Relaxed surfaces of ThGePt (F-43m)

Miller indices refer to the conventional cell with roughly a = 6.5 Å. A slab's termination, or an adsorbate's site, needn't be the most stable one. Unless it was free, the lattice is the bulk crystal's, which may come from another functional.

A (110) slab (7 Ge, 7 Pt and 7 Th atoms), relaxed in r2SCAN+rVV10:
21
Lattice="4.6665 0 0 0 6.5994 0 0 0 29.6195" pbc="T T F"
Th 0 6.477 7.73
Ge 0 3.094 7.895
Pt 2.333 1.495 8.059
Th 2.333 3.321 10.137
Pt 0 5.063 10.101
Ge 2.333 6.564 10.112
Th 0 0.081 12.457
Pt 2.333 1.722 12.521
Ge 0 3.382 12.474
Ge 2.333 0.088 14.81
Th 2.333 3.405 14.81
Pt 0 5.078 14.81
Pt 2.333 1.722 17.099
Ge 0 3.382 17.145
Th 0 0.081 17.163
Th 2.333 3.321 19.482
Pt 0 5.063 19.519
Ge 2.333 6.564 19.507
Pt 2.333 1.495 21.561
Ge 0 3.094 21.725
Th 0 6.477 21.889

A (110) slab (10 Ge, 10 Pt and 10 Th atoms), relaxed in r2SCAN+rVV10 with the first 6 atoms held:
30
Lattice="4.6665 0 0 0 6.5994 0 0 0 36.6192" pbc="T T F"
Th 0 0 17.143
Pt 2.333 1.65 17.143
Ge 0 3.3 17.143
Ge 2.333 0 19.476
Th 2.333 3.3 19.476
Pt 0 4.95 19.476
Th 0 6.394 7.729
Ge 0 3.008 7.893
Pt 2.333 1.412 8.062
Th 2.333 3.232 10.142
Pt 0 4.971 10.091
Ge 2.333 6.475 10.111
Pt 2.333 1.626 12.527
Ge 0 3.285 12.476
Th 0 6.583 12.451
Th 2.333 3.307 14.814
Pt 0 4.969 14.807
Ge 2.333 6.597 14.801
Th 0 0.007 21.805
Pt 2.333 1.669 21.812
Ge 0 3.297 21.818
Pt 0 4.925 24.093
Ge 2.333 6.585 24.143
Th 2.333 3.283 24.168
Pt 2.333 1.671 26.528
Ge 0 3.175 26.508
Th 0 6.532 26.477
Pt 0 4.712 28.558
Ge 2.333 6.307 28.726
Th 2.333 3.094 28.89
